Relaxed point defects in Mo2Nb2O11 (P-1)

Each is one defect in a periodic cell, named by the atoms that it adds and removes. Nearby atoms may have rearranged, and its site needn't be the most stable one. Unless it was free, the lattice is the bulk crystal's, which may come from another functional.

One interstitial Li atom (LiMo10Nb10O55, net moment 1 μB), relaxed in r2SCAN with the lattice free:
76
Lattice="1.0674 -7.6353 3.965 0.5296 -3.744 -7.9912 15.5881 -11.4387 -0.0553" pbc="T T T"
O 10.02 -12.163 -6.079
O 2.859 -7.22 -6.067
O 14.328 -15.558 -6.01
O 7.179 -10.61 -5.973
Mo 3.386 -10.887 -4.37
Mo 2.868 -7.08 -4.36
Nb 10.616 -15.974 -4.323
Nb 10.085 -12.171 -4.282
O 13.007 -19.549 -4.133
O 8.438 -16.28 -4.064
O 12.461 -15.781 -4.088
O 9.835 -14.144 -4.062
O 11.923 -11.948 -4.058
O 9.294 -10.346 -4.065
O 3.224 -9.156 -4.139
O 2.633 -5.348 -4.125
O 15.102 -21.242 -3.99
O 14.588 -17.459 -3.968
O 14.013 -13.662 -3.951
O 7.898 -12.493 -4.005
O 1.616 -11.368 -4.032
O 5.283 -10.927 -4.033
O 7.356 -8.68 -3.969
O 1.102 -7.598 -3.984
O 4.756 -7.007 -4.037
O 0.539 -3.768 -3.992
Nb 7.67 -14.469 -3.795
Nb 7.127 -10.703 -3.836
Nb 6.598 -6.802 -3.834
Mo 14.908 -19.506 -3.739
Mo 14.347 -15.723 -3.723
Mo 13.821 -11.933 -3.721
O 10.577 -15.988 -2.092
O 10.025 -12.169 -2.092
O 3.415 -11.041 -2.088
O 2.919 -7.252 -2.08
O 2.38 -3.458 -2.062
O 14.839 -19.4 -2.029
O 14.299 -15.607 -2.013
O 7.73 -14.498 -2.004
O 13.806 -11.792 -2.012
O 7.172 -10.573 -2.025
Li 7.441 -8.677 -1.99
O 9.368 -8.404 -2.028
O 6.658 -6.926 -2.017
Mo 3.397 -10.931 -0.377
Mo 2.875 -7.142 -0.369
Mo 2.334 -3.328 -0.353
Nb 10.608 -16.001 -0.32
Nb 10.077 -12.186 -0.31
Nb 9.586 -8.385 -0.222
O 9.828 -14.166 -0.092
O 7.896 -12.492 -0.051
O 11.93 -11.964 -0.072
O 3.199 -9.188 -0.126
O 7.343 -8.695 -0.056
O 1.072 -7.637 -0.055
O 2.637 -5.416 -0.117
O 2.103 -1.611 -0.116
O 14.553 -17.478 0.028
O 12.451 -15.761 -0.02
O 14.041 -13.657 0.027
O 5.3 -10.89 -0.039
O 9.3 -10.364 -0.033
O 4.766 -7.065 -0.016
O 8.769 -6.566 -0.023
O 0.541 -3.828 -0.049
O 4.22 -3.312 0.013
Nb 7.132 -10.678 0.239
Nb 6.604 -6.842 0.233
Mo 14.348 -15.757 0.262
Mo 13.806 -11.937 0.271
O 10.029 -12.233 1.89
O 2.879 -7.284 1.913
O 14.375 -15.611 1.971
O 7.167 -10.671 2.014
